Relaxed structures from a DFT study of an O vacancy holding one H in amorphous In-Si oxide (In:Si = 5:1)

They can include metastable forms and reference structures, such as a clean host or a free molecule. Learned potentials proposed many of the starting structures, and made any amorphous part.

A periodic cell (HIn50O94Si10, charge +1), relaxed in r2SCAN:
155
Lattice="12.6906 0 0 0 12.6906 0 0 0 12.6906" pbc="T T T"
O 9.01 6.752 0.055
Si 6.421 10.381 0.134
In 3.237 11.925 0.139
O 6.087 2.202 0.157
O 7.48 11.619 0.182
In 7.73 3.818 0.351
O 11.76 10.531 0.373
In 10.669 8.194 0.506
O 9.913 3.518 0.633
O 9.103 9.45 0.682
O 3.409 1.239 0.751
In 1.828 2.872 0.787
O 11.804 6.457 0.753
Si 4.383 6.934 0.853
In 7.59 8.02 0.95
O 10.235 0.038 1.148
O 0.56 4.395 1.265
O 3.85 8.438 1.275
Si 2.519 9.328 1.258
In 1.202 6.369 1.385
O 5.899 6.791 1.444
In 12.354 12.451 1.359
O 3.341 5.937 1.619
O 6.417 9.729 1.641
O 0.626 1.512 1.891
In 11.229 4.577 1.882
O 1.254 8.522 1.903
O 2.679 10.808 1.899
O 8.148 1.375 2.192
O 7.106 4.261 2.249
Si 9.277 0.259 2.456
In 4.369 1.633 2.558
O 10.702 8.454 2.638
O 4.988 12.214 2.637
O 2.9 3.302 2.693
O 8.438 7.079 2.719
O 8.603 11.567 3.043
In 12.447 9.389 3.101
O 12.611 11.39 3.104
In 6.608 11.088 3.235
In 6.722 6.035 3.394
O 10.794 5.981 3.489
Si 9.864 7.32 3.485
In 3.251 5.207 3.613
O 10.28 0.52 3.729
In 1.245 2.379 3.745
In 7.422 2.727 3.671
O 12.114 3.63 3.693
O 1.384 6.199 3.723
In 3.317 11.572 3.773
H 4.922 9.847 3.893
O 2.877 0.954 4.08
O 5.565 1.983 4.163
O 9.228 3.555 4.172
O 5.146 4.994 4.284
O 3.696 7.751 4.376
In 10.8 2.266 4.623
O 6.383 7.934 4.613
Si 4.955 8.642 4.832
O 1.94 10.371 4.807
O 9.493 7.951 4.938
In 12.498 5.372 4.987
O 12.511 8.472 4.95
O 0.008 1.183 5.095
In 0.147 11.759 5.124
In 1.823 7.939 5.236
In 9.159 11.799 5.187
O 7.248 10.889 5.283
O 1.531 3.766 5.529
O 7.523 5.763 5.563
O 10.939 10.9 5.662
O 4.218 11.877 5.684
In 4.26 1.36 5.81
O 8.593 0.971 5.902
O 7.202 3.139 6.124
In 9.161 4.5 6.053
In 5.746 4.83 6.333
O 10.939 5.683 6.331
In 7.771 7.719 6.347
In 10.899 8.836 6.266
O 4.853 9.288 6.329
O 10.748 2.93 6.589
O 1.003 6.492 6.601
Si 7.44 1.672 6.82
In 0.674 2.157 6.842
O 4.027 5.987 6.781
In 2.747 10.742 6.833
O 6.108 0.738 6.914
In 5.892 11.233 6.866
O 4.432 3.201 6.958
O 0.869 11.605 7.066
O 2.571 1.293 7.171
O 2.417 8.717 7.187
In 2.25 4.94 7.278
O 9.265 8.536 7.56
O 6.387 7.477 7.948
In 4.26 7.731 7.927
In 10.213 1.639 8.111
O 0.417 3.937 8.064
O 11.856 9.384 8.134
O 9.92 12.239 8.072
O 9.03 4.796 8.153
O 12.272 1.113 8.317
O 8.092 1.925 8.322
In 11.117 4.997 8.348
O 4.06 11.527 8.332
In 11.909 11.56 8.3
In 0.873 7.912 8.426
Si 4.591 3.44 8.584
O 6.864 10.46 8.634
O 5.958 4.31 8.687
In 3.158 0.636 9.004
O 3.207 4.17 9.047
O 11.927 6.775 9.133
O 2.685 6.826 9.301
In 10.336 8.488 9.445
O 4.675 2.1 9.504
In 7.836 3.807 9.501
In 8.45 11.752 9.452
O 10.721 2.986 9.706
In 6.881 8.533 9.692
In 0.152 2.816 9.838
O 4.702 8.977 9.769
O 1.465 9.283 9.912
In 5.15 11.12 10.102
O 1.537 1.227 10.246
O 8.595 7.415 10.174
O 6.675 12.542 10.245
O 12.507 11.755 10.327
O 9.553 10.246 10.363
O 10.284 5.491 10.802
O 3.822 0.012 10.924
O 0.637 4.484 10.898
In 2.63 5.257 10.867
In 3.026 8.26 10.923
Si 0.497 0.312 11.12
O 9.367 0.245 11.225
Si 8.897 6.188 11.226
O 8.191 2.651 11.264
O 7.627 5.156 11.255
In 12.229 6.223 11.283
O 11.546 8.335 11.281
In 0.269 9.942 11.443
In 4.405 2.017 11.647
O 12.189 1.466 11.693
In 10.225 2.212 11.668
O 6.81 9.136 11.817
In 7.362 0.789 11.942
O 4.249 6.763 11.93
O 3.129 3.587 12.008
O 1.54 6.843 11.964
O 4.966 10.851 12.29
O 2.267 9.726 12.379
In 9.698 11.125 12.352
O 1.167 12.292 12.421

A periodic cell (HIn50O94Si10, charge +1), relaxed in HSE06:
155
Lattice="12.6906 0 0 0 12.6906 0 0 0 12.6906" pbc="T T T"
O 8.979 6.774 0.048
O 6.121 2.222 0.09
Si 6.423 10.401 0.123
In 3.249 11.95 0.145
O 7.474 11.638 0.163
In 7.747 3.817 0.33
O 11.765 10.566 0.344
In 10.647 8.168 0.492
O 9.927 3.517 0.619
O 11.807 6.455 0.733
O 9.115 9.454 0.679
O 3.447 1.256 0.775
In 1.843 2.877 0.815
Si 4.38 6.963 0.859
In 7.584 8.048 0.959
O 10.252 0.036 1.167
O 0.572 4.405 1.256
O 3.843 8.458 1.291
Si 2.512 9.344 1.255
In 1.2 6.378 1.358
In 12.367 12.445 1.364
O 5.892 6.821 1.456
O 3.335 5.96 1.614
O 6.423 9.758 1.632
O 0.656 1.499 1.897
In 11.243 4.575 1.856
O 1.25 8.53 1.897
O 2.683 10.823 1.893
O 8.157 1.386 2.186
O 7.125 4.271 2.228
Si 9.278 0.27 2.455
In 4.342 1.623 2.605
O 10.711 8.43 2.625
O 2.888 3.304 2.716
O 8.431 7.09 2.723
O 4.979 12.217 2.687
O 8.586 11.588 3.037
In 12.441 9.374 3.096
O 12.592 11.37 3.103
In 6.602 11.096 3.233
In 6.725 6.036 3.384
O 10.79 5.961 3.454
Si 9.868 7.303 3.478
In 7.418 2.731 3.639
In 3.251 5.219 3.586
O 10.258 0.531 3.741
O 12.111 3.608 3.671
O 1.387 6.189 3.73
In 1.24 2.364 3.756
In 3.312 11.57 3.792
H 4.932 9.831 3.908
O 2.884 0.956 4.108
O 5.565 2.006 4.165
O 9.209 3.524 4.197
O 5.139 5.018 4.267
O 3.683 7.764 4.411
In 10.804 2.267 4.622
O 6.376 7.913 4.648
O 1.936 10.407 4.82
O 9.516 7.918 4.938
Si 4.955 8.636 4.857
In 12.513 5.333 4.967
O 12.523 8.512 4.96
O 0.014 1.17 5.095
In 0.123 11.745 5.12
In 9.138 11.806 5.163
In 1.812 7.93 5.256
O 7.231 10.908 5.266
O 1.505 3.747 5.535
O 7.519 5.738 5.576
O 10.906 10.905 5.639
O 4.213 11.871 5.708
In 4.272 1.346 5.831
O 8.586 0.937 5.943
O 7.197 3.123 6.136
In 9.15 4.464 6.063
In 5.733 4.809 6.307
O 10.956 5.61 6.291
In 10.889 8.865 6.255
O 4.854 9.285 6.349
In 7.775 7.678 6.363
O 10.73 2.89 6.585
O 1.01 6.482 6.608
Si 7.438 1.663 6.835
In 0.682 2.125 6.847
O 4.031 5.967 6.797
In 2.729 10.753 6.846
O 6.105 0.728 6.926
In 5.891 11.222 6.862
O 4.439 3.195 6.964
O 0.844 11.594 7.056
O 2.582 1.292 7.187
O 2.409 8.725 7.192
In 2.248 4.924 7.261
O 9.275 8.503 7.545
In 4.254 7.721 7.927
O 6.379 7.486 7.956
In 10.213 1.631 8.121
O 0.421 3.912 8.054
O 11.841 9.386 8.129
O 9.944 12.24 8.126
O 9.066 4.781 8.153
O 12.275 1.112 8.319
O 8.095 1.932 8.328
In 11.15 4.991 8.303
In 11.921 11.564 8.324
In 0.87 7.909 8.428
O 4.03 11.535 8.356
Si 4.6 3.455 8.585
O 6.862 10.454 8.625
O 5.971 4.306 8.686
In 3.173 0.656 9.022
O 3.216 4.192 9.034
O 11.921 6.77 9.114
O 2.693 6.836 9.306
In 10.329 8.486 9.438
O 4.665 2.127 9.519
In 7.851 3.815 9.491
In 8.459 11.72 9.457
O 10.733 2.975 9.706
In 6.855 8.535 9.694
In 0.148 2.807 9.832
O 4.694 8.988 9.773
O 1.444 9.251 9.927
In 5.144 11.129 10.1
O 1.54 1.233 10.241
O 8.576 7.431 10.171
O 6.693 12.514 10.23
O 12.554 11.748 10.33
O 9.57 10.243 10.371
O 10.275 5.521 10.815
O 3.843 0.045 10.943
O 0.62 4.497 10.853
In 2.604 5.25 10.85
In 3.022 8.258 10.922
Si 0.515 0.317 11.124
O 9.371 0.242 11.242
O 8.222 2.66 11.243
O 7.632 5.155 11.248
Si 8.884 6.205 11.221
In 12.22 6.224 11.264
O 11.537 8.33 11.28
In 0.26 9.931 11.442
O 12.191 1.46 11.677
In 4.406 2.046 11.661
In 10.235 2.209 11.658
O 6.809 9.153 11.816
In 7.372 0.797 11.896
O 1.535 6.824 11.949
O 4.246 6.795 11.942
O 3.099 3.585 12.004
O 4.964 10.865 12.286
O 2.256 9.722 12.377
In 9.704 11.131 12.361
O 1.19 12.323 12.432

A periodic cell (In50O95Si10), relaxed in r2SCAN:
155
Lattice="12.6906 0 0 0 12.6906 0 0 0 12.6906" pbc="T T T"
O 6.112 2.213 0.101
O 9.028 6.756 0.052
Si 6.459 10.368 0.06
O 7.497 11.621 0.083
In 3.34 11.972 0.231
In 7.747 3.781 0.366
O 11.768 10.56 0.351
In 10.686 8.205 0.51
O 9.935 3.518 0.63
O 9.122 9.457 0.654
O 3.393 1.317 0.754
In 1.836 2.894 0.814
O 11.806 6.462 0.765
Si 4.382 6.953 0.861
In 7.605 8.017 0.937
O 10.223 0.053 1.128
O 0.553 4.405 1.256
O 3.838 8.449 1.281
Si 2.506 9.338 1.25
In 1.206 6.374 1.398
O 5.899 6.805 1.449
In 12.366 12.459 1.356
O 3.347 5.951 1.633
O 6.474 9.724 1.551
O 0.619 1.526 1.911
In 11.232 4.576 1.894
O 1.243 8.526 1.903
O 2.617 10.822 1.886
O 8.163 1.461 2.134
O 7.111 4.277 2.251
Si 9.235 0.293 2.415
O 4.942 12.283 2.459
In 4.333 1.644 2.599
O 10.708 8.461 2.643
O 2.892 3.335 2.738
O 8.441 7.088 2.716
O 8.495 11.634 2.994
In 12.458 9.392 3.129
O 12.556 11.394 3.104
In 6.505 11.049 3.198
In 6.72 6.05 3.405
O 10.789 5.981 3.492
Si 9.866 7.325 3.485
In 3.272 5.271 3.648
O 10.235 0.523 3.701
In 7.405 2.74 3.672
O 12.109 3.623 3.702
O 1.364 6.194 3.72
In 1.253 2.372 3.77
O 4.847 9.906 3.823
In 3.391 11.486 3.77
O 2.875 0.926 4.103
O 5.578 1.941 4.185
O 9.225 3.541 4.181
O 5.17 4.952 4.289
O 3.691 7.63 4.465
In 10.793 2.247 4.623
O 6.353 7.882 4.65
Si 4.924 8.639 4.817
O 1.894 10.364 4.811
O 9.49 7.949 4.939
In 12.495 5.367 4.995
O 12.485 8.438 4.96
O 12.685 1.176 5.103
In 0.15 11.756 5.121
In 9.133 11.799 5.129
In 1.807 7.947 5.244
O 7.267 10.878 5.282
O 1.512 3.753 5.554
O 7.544 5.746 5.568
O 10.921 10.9 5.612
O 4.187 11.896 5.739
In 4.247 1.35 5.834
O 8.616 0.962 5.926
O 7.212 3.127 6.138
In 9.168 4.481 6.063
In 5.763 4.827 6.343
O 10.94 5.66 6.342
In 7.756 7.72 6.332
In 10.877 8.866 6.266
O 4.839 9.241 6.361
O 10.764 2.905 6.596
O 1.003 6.479 6.608
Si 7.447 1.655 6.828
O 4.033 5.946 6.817
In 2.731 10.737 6.841
In 5.889 11.197 6.83
O 6.119 0.718 6.92
In 0.658 2.151 6.856
O 4.453 3.19 6.965
O 0.86 11.618 7.072
O 2.563 1.321 7.214
O 2.393 8.715 7.192
In 2.244 4.928 7.293
O 9.252 8.532 7.562
O 6.394 7.419 7.942
In 4.26 7.725 7.905
In 10.216 1.627 8.126
O 0.412 3.936 8.083
O 11.853 9.387 8.129
O 9.949 12.229 8.078
O 9.04 4.778 8.164
O 8.097 1.919 8.333
In 11.929 11.561 8.338
O 12.283 1.114 8.351
In 11.123 4.983 8.363
In 0.865 7.901 8.426
O 4.022 11.515 8.365
Si 4.599 3.437 8.588
O 6.86 10.427 8.609
O 5.962 4.311 8.699
In 3.174 0.636 9.034
O 3.207 4.151 9.056
O 11.919 6.772 9.138
O 2.674 6.813 9.3
In 10.345 8.472 9.443
In 8.455 11.712 9.415
O 4.696 2.101 9.511
In 7.839 3.803 9.509
O 10.734 2.976 9.72
In 6.884 8.5 9.659
O 4.701 8.953 9.745
In 0.161 2.803 9.852
O 1.463 9.273 9.901
In 5.15 11.103 10.088
O 8.611 7.394 10.164
O 6.683 12.528 10.174
O 1.572 1.25 10.283
O 9.598 10.248 10.341
O 12.575 11.763 10.346
O 10.296 5.477 10.812
O 0.634 4.482 10.899
In 2.625 5.265 10.864
In 3.032 8.26 10.915
O 3.862 0.034 10.969
O 9.386 0.244 11.179
Si 0.554 0.313 11.162
Si 8.908 6.177 11.229
O 8.228 2.652 11.256
O 7.638 5.148 11.268
In 12.233 6.22 11.298
O 11.564 8.333 11.285
In 0.292 9.94 11.449
O 12.215 1.447 11.724
In 4.394 2.057 11.652
In 10.248 2.189 11.681
O 6.853 9.129 11.742
In 7.359 0.795 11.859
O 4.253 6.778 11.937
O 3.137 3.634 12.031
O 1.54 6.837 11.97
O 4.977 10.806 12.252
In 9.713 11.138 12.329
O 2.264 9.701 12.367
O 1.233 12.301 12.456

A periodic cell (In50O95Si10), relaxed in HSE06:
155
Lattice="12.6906 0 0 0 12.6906 0 0 0 12.6906" pbc="T T T"
O 8.99 6.773 0.045
O 6.14 2.236 0.051
Si 6.455 10.393 0.058
O 7.496 11.639 0.081
In 3.326 11.993 0.218
In 7.76 3.796 0.34
O 11.772 10.586 0.328
In 10.659 8.172 0.491
O 9.943 3.518 0.616
O 11.809 6.457 0.741
O 9.13 9.455 0.652
O 3.433 1.323 0.78
In 1.856 2.895 0.843
Si 4.379 6.969 0.857
In 7.593 8.044 0.945
O 10.239 0.034 1.158
O 0.567 4.41 1.242
Si 2.507 9.35 1.244
O 3.834 8.459 1.279
In 1.203 6.38 1.369
In 12.374 12.452 1.362
O 5.892 6.824 1.451
O 6.475 9.749 1.548
O 3.34 5.966 1.623
O 0.651 1.508 1.915
In 11.249 4.57 1.864
O 1.248 8.534 1.899
O 2.646 10.832 1.876
O 8.171 1.448 2.134
O 7.135 4.287 2.23
Si 9.239 0.285 2.425
O 4.963 12.291 2.542
In 4.319 1.628 2.643
O 10.715 8.432 2.625
O 8.431 7.1 2.719
O 2.883 3.331 2.756
O 8.492 11.635 3.007
In 12.447 9.377 3.106
O 12.551 11.373 3.1
In 6.51 11.039 3.215
In 6.721 6.052 3.394
O 10.781 5.958 3.453
Si 9.869 7.305 3.475
In 7.408 2.737 3.632
In 3.267 5.277 3.618
O 10.218 0.531 3.72
O 12.11 3.601 3.676
O 1.366 6.185 3.718
In 1.256 2.351 3.779
O 4.863 9.894 3.845
In 3.409 11.472 3.79
O 2.89 0.927 4.133
O 5.578 1.993 4.191
O 9.207 3.507 4.203
O 5.157 4.987 4.269
O 3.677 7.643 4.495
In 10.803 2.249 4.619
O 6.347 7.863 4.682
Si 4.925 8.632 4.843
O 1.908 10.404 4.826
O 9.514 7.918 4.935
In 12.515 5.326 4.972
O 12.502 8.493 4.962
O 0.006 1.162 5.1
In 0.14 11.739 5.116
In 9.121 11.809 5.126
In 1.799 7.947 5.261
O 7.265 10.891 5.285
O 1.49 3.74 5.555
O 7.537 5.724 5.58
O 10.9 10.912 5.609
O 4.193 11.889 5.769
In 4.262 1.338 5.853
O 8.612 0.935 5.97
In 9.156 4.447 6.068
O 7.211 3.118 6.16
In 5.748 4.802 6.312
O 10.957 5.593 6.295
In 7.76 7.681 6.348
In 10.87 8.891 6.251
O 4.84 9.237 6.381
O 10.752 2.871 6.587
O 1.009 6.473 6.606
Si 7.447 1.65 6.846
O 4.042 5.93 6.834
In 5.896 11.186 6.829
O 6.119 0.712 6.932
In 0.668 2.123 6.856
In 2.719 10.749 6.857
O 4.459 3.184 6.971
O 0.839 11.607 7.065
O 2.574 1.323 7.224
O 2.386 8.724 7.197
In 2.244 4.919 7.275
O 9.265 8.503 7.541
In 4.257 7.717 7.908
O 6.39 7.444 7.956
In 10.216 1.623 8.128
O 0.417 3.915 8.069
O 11.838 9.388 8.124
O 9.964 12.233 8.133
O 9.079 4.763 8.161
O 12.283 1.114 8.344
O 8.101 1.924 8.344
In 11.158 4.982 8.309
In 11.936 11.564 8.348
In 0.863 7.9 8.425
O 3.981 11.525 8.4
Si 4.605 3.453 8.59
O 6.854 10.436 8.611
O 5.974 4.307 8.703
In 3.178 0.659 9.048
O 3.214 4.175 9.042
O 11.913 6.769 9.115
O 2.68 6.823 9.303
In 10.334 8.477 9.433
In 8.458 11.698 9.432
O 4.679 2.127 9.526
In 7.853 3.811 9.495
O 10.744 2.965 9.716
In 6.858 8.515 9.669
In 0.154 2.799 9.842
O 4.689 8.967 9.754
O 1.439 9.241 9.916
In 5.141 11.12 10.09
O 8.592 7.414 10.162
O 6.695 12.511 10.183
O 1.559 1.25 10.272
O 12.599 11.754 10.342
O 9.597 10.245 10.351
In 2.602 5.256 10.849
O 10.285 5.509 10.823
O 0.619 4.496 10.852
In 3.024 8.256 10.911
O 3.869 0.069 10.982
O 9.385 0.246 11.21
Si 0.551 0.316 11.157
O 8.247 2.664 11.239
Si 8.894 6.197 11.22
O 7.641 5.15 11.255
In 12.224 6.222 11.273
O 11.549 8.328 11.28
In 0.277 9.929 11.445
O 12.205 1.441 11.708
In 4.4 2.077 11.667
In 10.25 2.195 11.665
O 6.841 9.152 11.745
In 7.371 0.806 11.841
O 4.247 6.794 11.94
O 3.105 3.621 12.021
O 1.533 6.82 11.955
O 4.976 10.841 12.255
In 9.716 11.14 12.341
O 2.251 9.697 12.363
O 1.236 12.326 12.458

A periodic cell (HIn50O94Si10, net moment 1 μB), relaxed in r2SCAN:
155
Lattice="12.6906 0 0 0 12.6906 0 0 0 12.6906" pbc="T T T"
O 8.912 6.793 0.074
Si 6.279 10.351 0.09
O 6.099 2.244 0.164
In 7.687 3.852 0.325
In 3.358 12.034 0.301
O 11.8 10.554 0.361
O 7.166 11.723 0.381
In 10.608 8.166 0.481
O 3.313 1.425 0.689
In 1.784 2.95 0.748
O 9.858 3.464 0.684
O 11.741 6.429 0.749
O 9.087 9.513 0.663
Si 4.353 6.961 0.873
In 7.55 8.104 1.018
O 10.28 0.033 1.217
O 0.494 4.408 1.282
O 3.802 8.45 1.324
Si 2.452 9.316 1.258
In 1.161 6.37 1.38
O 5.876 6.801 1.45
In 12.432 12.457 1.356
O 3.312 5.946 1.62
O 6.306 9.743 1.609
O 0.622 1.547 1.891
In 11.169 4.563 1.919
O 1.198 8.491 1.917
O 2.551 10.792 1.909
O 4.712 12.315 2.158
O 7.121 4.228 2.261
O 8.05 1.034 2.408
In 4.24 1.717 2.548
Si 9.405 0.12 2.592
O 10.689 8.446 2.589
In 6.719 11.638 2.637
O 2.834 3.364 2.723
O 8.426 7.095 2.715
In 12.408 9.41 3.081
O 8.825 11.367 3.137
O 12.541 11.404 3.121
In 6.714 6.04 3.392
O 10.758 5.99 3.493
Si 9.851 7.346 3.477
In 3.244 5.266 3.637
In 7.417 2.677 3.684
O 12.092 3.629 3.718
O 1.355 6.207 3.72
In 3.469 11.471 3.744
O 10.373 0.514 3.819
In 1.228 2.373 3.755
O 2.879 0.904 4.083
O 5.546 1.911 4.096
O 9.222 3.545 4.16
O 5.145 4.986 4.28
O 3.637 7.75 4.309
O 6.31 8.015 4.445
H 6.371 11.713 4.35
In 10.792 2.277 4.699
Si 4.883 8.693 4.716
O 1.946 10.395 4.811
O 9.508 8.02 4.908
O 12.484 8.469 4.92
In 12.499 5.382 4.967
O 0.031 1.207 5.137
In 0.175 11.775 5.127
In 1.791 7.988 5.226
In 9.131 11.621 5.286
O 1.536 3.769 5.548
O 7.505 5.893 5.548
O 4.242 11.87 5.703
In 4.287 1.345 5.796
O 11.014 10.914 5.795
O 8.605 0.871 5.912
In 9.118 4.593 6.016
O 7.707 10.305 6.021
O 7.227 3.106 6.061
In 7.725 8.073 6.245
O 4.825 9.305 6.236
In 5.779 4.904 6.335
O 10.937 5.709 6.285
In 10.924 8.809 6.295
O 10.68 2.986 6.638
O 0.986 6.513 6.595
O 4.007 6.002 6.742
Si 7.463 1.643 6.789
In 2.756 10.765 6.837
In 5.977 11.174 6.794
O 6.136 0.695 6.883
In 0.753 2.137 6.871
O 4.509 3.207 6.921
O 0.902 11.661 7.085
O 2.645 1.318 7.216
O 2.411 8.73 7.176
In 2.24 4.963 7.269
O 9.361 8.363 7.595
O 6.374 7.525 7.844
In 4.246 7.748 7.878
In 10.202 1.634 8.125
O 0.417 3.933 8.075
O 9.044 4.802 8.144
O 11.895 9.361 8.164
O 9.936 12.248 8.168
O 12.276 1.135 8.315
O 8.078 1.935 8.297
In 11.133 4.977 8.263
In 11.92 11.538 8.288
In 0.868 7.891 8.427
O 4.042 11.533 8.358
Si 4.626 3.457 8.544
O 5.979 4.358 8.654
O 6.801 10.423 8.723
O 3.219 4.152 8.998
In 3.219 0.654 9.058
O 11.934 6.71 9.154
O 2.652 6.792 9.274
O 4.742 2.143 9.501
In 7.857 3.811 9.484
In 10.343 8.441 9.454
In 8.439 11.66 9.464
In 6.828 8.476 9.659
O 4.668 8.915 9.727
In 0.114 2.772 9.83
O 10.688 2.947 9.752
O 1.477 9.261 9.89
In 5.13 11.089 10.089
O 8.551 7.422 10.192
O 1.563 1.237 10.261
O 12.573 11.746 10.322
O 6.703 12.477 10.285
O 9.659 10.255 10.374
In 2.576 5.254 10.808
O 0.607 4.401 10.947
O 10.219 5.491 10.872
In 3.015 8.249 10.924
O 3.915 0.085 10.999
Si 0.557 0.29 11.145
O 8.194 2.653 11.247
O 9.321 0.218 11.334
O 7.57 5.162 11.256
Si 8.833 6.205 11.25
In 12.19 6.162 11.294
O 11.539 8.307 11.289
In 0.274 9.913 11.42
In 4.402 2.116 11.645
O 12.191 1.401 11.714
In 10.221 2.184 11.71
O 6.841 9.213 11.76
In 7.328 0.804 11.929
O 1.497 6.79 11.946
O 4.242 6.821 11.949
O 3.163 3.707 12.016
O 4.802 10.684 12.206
O 2.185 9.628 12.381
In 9.811 11.134 12.357
O 1.257 12.287 12.436

A periodic cell (HIn50O94Si10, net moment 1 μB), relaxed in HSE06:
155
Lattice="12.6906 0 0 0 12.6906 0 0 0 12.6906" pbc="T T T"
O 6.125 2.274 0.115
O 8.875 6.817 0.057
Si 6.26 10.376 0.073
In 7.708 3.85 0.31
O 11.813 10.592 0.337
In 3.379 12.071 0.326
O 7.107 11.76 0.388
In 10.582 8.136 0.467
O 9.097 9.516 0.649
O 3.358 1.461 0.731
O 9.874 3.464 0.671
O 11.743 6.427 0.726
In 1.813 2.956 0.797
Si 4.354 6.989 0.879
In 7.542 8.132 1.019
O 10.299 0.04 1.225
O 0.511 4.42 1.264
In 1.162 6.381 1.347
Si 2.45 9.325 1.261
O 3.798 8.463 1.354
In 12.445 12.463 1.365
O 5.873 6.824 1.46
O 3.309 5.964 1.609
O 6.303 9.757 1.586
O 0.663 1.535 1.911
In 11.191 4.559 1.889
O 1.198 8.493 1.92
O 2.561 10.798 1.906
O 7.146 4.234 2.249
O 4.698 12.319 2.196
O 8.057 1.048 2.4
Si 9.405 0.133 2.582
In 4.226 1.711 2.607
O 10.696 8.43 2.573
In 6.712 11.642 2.616
O 8.421 7.108 2.71
O 2.83 3.37 2.762
In 12.399 9.399 3.072
O 8.813 11.383 3.113
O 12.544 11.386 3.115
In 6.722 6.04 3.383
O 10.758 5.975 3.45
Si 9.857 7.33 3.463
In 3.25 5.293 3.61
In 7.421 2.678 3.665
O 12.094 3.609 3.693
O 1.359 6.198 3.725
O 10.355 0.52 3.821
In 1.234 2.36 3.779
In 3.475 11.459 3.767
O 2.897 0.907 4.127
O 5.555 1.929 4.113
O 9.213 3.515 4.183
O 5.14 5.012 4.265
O 3.623 7.751 4.343
H 6.375 11.709 4.332
O 6.298 7.995 4.463
In 10.803 2.273 4.689
Si 4.878 8.689 4.73
O 1.954 10.431 4.831
In 12.517 5.344 4.941
O 9.53 7.99 4.902
O 12.499 8.512 4.927
O 0.041 1.194 5.139
In 0.158 11.761 5.123
In 1.782 7.986 5.245
In 9.11 11.612 5.245
O 1.502 3.756 5.565
O 7.506 5.863 5.556
O 10.984 10.915 5.748
O 4.252 11.857 5.737
In 4.299 1.327 5.831
O 8.59 0.822 5.933
In 9.109 4.549 6.027
O 7.72 10.28 5.999
O 7.232 3.082 6.07
O 10.95 5.635 6.235
In 7.735 8.047 6.241
O 4.828 9.298 6.247
In 5.77 4.886 6.31
In 10.917 8.85 6.281
O 10.675 2.932 6.628
O 0.99 6.507 6.601
Si 7.465 1.621 6.796
O 4.017 5.984 6.765
In 6.002 11.149 6.761
O 6.137 0.674 6.897
In 0.752 2.115 6.88
O 4.523 3.2 6.924
In 2.739 10.78 6.859
O 0.871 11.648 7.075
O 2.648 1.33 7.241
O 2.409 8.738 7.179
In 2.237 4.955 7.255
O 9.38 8.341 7.573
O 6.375 7.549 7.841
In 4.247 7.743 7.872
In 10.205 1.624 8.137
O 0.408 3.917 8.074
O 9.097 4.761 8.146
In 11.174 4.995 8.212
O 11.885 9.374 8.157
O 9.962 12.248 8.225
O 12.284 1.134 8.325
O 8.085 1.925 8.297
In 11.939 11.547 8.327
In 0.867 7.898 8.425
O 3.947 11.546 8.425
Si 4.638 3.471 8.543
O 6.002 4.348 8.649
O 6.784 10.44 8.7
O 3.228 4.172 8.978
In 3.212 0.689 9.095
O 11.926 6.725 9.131
O 2.65 6.796 9.277
In 10.336 8.445 9.441
O 4.729 2.172 9.518
In 7.879 3.802 9.478
In 8.438 11.641 9.466
In 6.807 8.497 9.649
O 4.661 8.918 9.717
In 0.091 2.762 9.832
O 10.685 2.895 9.781
O 1.459 9.232 9.905
In 5.114 11.104 10.081
O 8.525 7.438 10.178
O 1.551 1.253 10.28
O 12.619 11.739 10.34
O 6.712 12.447 10.289
O 9.658 10.249 10.369
In 2.532 5.24 10.779
O 0.57 4.424 10.889
O 10.21 5.532 10.872
In 3.014 8.242 10.916
O 3.936 0.14 11.036
Si 0.571 0.292 11.17
O 8.214 2.649 11.237
O 7.582 5.152 11.245
Si 8.816 6.224 11.235
In 12.176 6.174 11.272
O 11.524 8.313 11.289
O 9.305 0.2 11.365
In 0.276 9.898 11.427
O 12.183 1.372 11.739
In 4.404 2.156 11.665
In 10.219 2.151 11.723
O 6.838 9.257 11.739
In 7.319 0.81 11.903
O 1.49 6.771 11.928
O 3.115 3.705 12
O 4.249 6.865 11.962
O 4.779 10.698 12.195
O 2.17 9.597 12.384
In 9.838 11.127 12.35
O 1.288 12.312 12.46
